Relaxed surfaces of K3ScAs2 (Ibam)

Miller indices refer to the conventional cell with roughly a = 7.8 Å, b = 14.8 Å, c = 6.8 Å. A slab's termination, or an adsorbate's site, needn't be the most stable one. Unless it was free, the lattice is the bulk crystal's, which may come from another functional.

A (010) slab (8 As, 12 K and 4 Sc atoms), relaxed in r2SCAN:
24
Lattice="6.8998 0 0 0 7.9281 0 0 0 28.6259" pbc="T T F"
K 3.45 2.361 7.875
K 0 5.567 7.875
As 0 2.491 9.164
As 3.45 5.437 9.164
K 1.725 0 10.593
K 5.175 0 10.593
Sc 1.725 3.964 10.597
Sc 5.175 3.964 10.597
As 3.45 2.47 12.003
As 0 5.458 12.003
K 0 2.359 13.402
K 3.45 5.569 13.402
K 3.45 1.605 15.224
K 0 6.323 15.224
As 0 1.494 16.623
As 3.45 6.434 16.623
Sc 1.725 0 18.029
Sc 5.175 0 18.029
K 1.725 3.964 18.032
K 5.175 3.964 18.032
As 3.45 1.473 19.462
As 0 6.455 19.462
K 0 1.603 20.751
K 3.45 6.325 20.751

A (110) slab (8 As, 12 K and 4 Sc atoms), relaxed in r2SCAN:
24
Lattice="6.8998 0 0 3.4499 8.4356 0 0 0 29.5564" pbc="T T F"
K 5.571 6.295 8.13
K 6.784 1.139 8.536
As 3.43 0.482 9.285
As 3.48 6.483 10.58
K 3.5 3.215 11.126
Sc 5.194 8.413 11.292
Sc 8.603 8.372 11.255
K 7.065 5.147 11.391
As 6.875 1.909 11.862
As 6.917 7.867 13.277
K 3.473 6.66 13.958
K 1.728 1.862 14.781
K 5.172 1.863 14.775
K 6.877 5.501 15.598
As 3.433 4.295 16.279
As 6.924 1.816 17.695
K 3.285 7.014 18.166
Sc 5.156 3.749 18.264
Sc 1.746 3.789 18.301
K 3.4 0.51 18.43
As 6.869 5.678 18.976
As 3.469 3.244 20.272
K 7.016 2.587 21.021
K 4.779 5.866 21.427
